Relaxed structures from a DFT study of a free-standing (100) film of 6 cation layers cut from monoclinic (P21/c) ZrO2; with 2 × (O replaced by NH) on each face per 28 Å² cell

They can include metastable forms, forms that only their symmetry keeps from distorting, and reference structures, such as a clean host or a free molecule. Many lattices were held, and may come from another functional. Learned potentials proposed many of the starting structures, and made any amorphous part.

A film (4 H, 4 N, 20 O and 12 Zr atoms), relaxed in r2SCAN+rVV10:
40
Lattice="5.2336 0 0 0 5.2913 0 0 0 30.4" pbc="T T F"
H 1.716 3.524 6.998
H 0.873 4.942 7.006
N 1.297 4.231 7.593
O 1.259 1.584 7.992
Zr 2.293 0.306 9.141
Zr 0.282 2.92 9.15
O 3.896 4.222 9.71
O 3.908 1.581 9.811
N 1.247 4.295 10.377
O 1.348 1.648 10.532
Zr 5.011 0.305 11.279
Zr 2.816 3.008 11.277
O 4.446 2.177 12.267
O 3.413 4.806 12.27
O 0.788 0.266 13.073
O 1.827 2.919 13.074
Zr 0.208 2.113 14.06
Zr 2.39 4.758 14.081
O 3.872 0.764 14.926
O 3.968 3.409 14.929
O 1.352 0.884 15.471
O 1.256 3.531 15.468
Zr 2.834 2.182 16.315
Zr 5.015 4.827 16.338
O 4.437 1.383 17.324
O 3.396 4.022 17.322
O 1.812 2.135 18.127
O 0.777 4.763 18.13
Zr 0.214 1.345 19.117
Zr 2.407 3.933 19.12
O 3.876 0.002 19.865
N 3.978 2.646 20.019
O 1.317 0.07 20.586
O 1.33 2.72 20.688
Zr 4.944 4.022 21.246
Zr 2.933 1.344 21.256
O 3.967 0.066 22.404
N 3.934 2.711 22.803
H 4.362 1.999 23.387
H 3.519 3.416 23.402

A film (4 H, 4 N, 20 O and 12 Zr atoms), relaxed in r2SCAN+rVV10:
40
Lattice="5.2336 0 0 0 5.2913 0 0 0 30.4" pbc="T T F"
H 0.806 0.896 7.021
H 1.693 2.274 7.022
N 1.252 1.583 7.619
O 1.29 4.227 7.875
Zr 2.269 0.19 9.107
Zr 0.271 3.031 9.108
O 3.877 4.224 9.699
O 3.887 1.575 9.765
O 1.325 1.651 10.35
N 1.231 4.291 10.465
Zr 2.801 2.967 11.246
Zr 4.988 0.332 11.255
O 4.446 2.171 12.245
O 3.422 4.778 12.245
O 0.799 0.275 13.04
O 1.83 2.887 13.045
Zr 0.208 2.093 14.044
Zr 2.388 4.739 14.044
O 3.869 0.745 14.897
O 3.963 3.391 14.907
O 1.252 3.512 15.436
O 1.348 0.863 15.45
Zr 2.828 2.163 16.29
Zr 5.009 4.808 16.312
O 4.43 1.363 17.298
O 3.39 4.001 17.299
O 1.803 2.116 18.101
O 0.77 4.743 18.105
Zr 0.206 1.325 19.093
Zr 2.4 3.912 19.096
O 3.868 5.274 19.84
N 3.971 2.626 19.995
O 1.308 0.05 20.561
O 1.323 2.699 20.663
Zr 2.925 1.323 21.232
Zr 4.936 4 21.222
O 3.954 0.041 22.38
N 3.932 2.687 22.779
H 4.36 1.974 23.361
H 3.517 3.391 23.379

A film (4 H, 4 N, 20 O and 12 Zr atoms), relaxed in r2SCAN+rVV10:
40
Lattice="5.2336 0 0 0 5.2913 0 0 0 30.3" pbc="T T F"
H 0.791 0.874 7.01
H 1.68 2.252 6.993
N 1.239 1.568 7.599
O 1.313 4.21 7.855
Zr 2.278 0.184 9.085
Zr 0.28 3.025 9.088
O 3.895 1.571 9.744
O 3.888 4.221 9.678
O 1.335 1.649 10.33
N 1.241 4.29 10.445
Zr 4.997 0.33 11.234
Zr 2.811 2.965 11.225
O 4.458 2.172 12.222
O 3.431 4.777 12.224
O 0.808 0.274 13.021
O 1.842 2.885 13.023
Zr 0.219 2.094 14.022
Zr 2.399 4.739 14.023
O 3.879 0.747 14.869
O 3.973 3.39 14.891
O 1.359 0.865 15.432
O 1.262 3.513 15.41
Zr 2.837 2.164 16.279
Zr 5.017 4.809 16.279
O 4.429 1.344 17.278
O 3.392 4.025 17.275
O 1.806 2.134 18.078
O 0.775 4.738 18.08
Zr 0.238 1.295 19.066
Zr 2.425 3.953 19.075
N 3.995 2.626 19.854
O 3.899 5.268 19.969
O 1.339 0.057 20.556
O 1.348 2.698 20.621
Zr 2.957 1.441 21.213
Zr 4.955 3.891 21.211
O 3.92 2.709 22.444
N 3.997 0.06 22.7
H 4.445 0.754 23.288
H 3.557 4.668 23.307
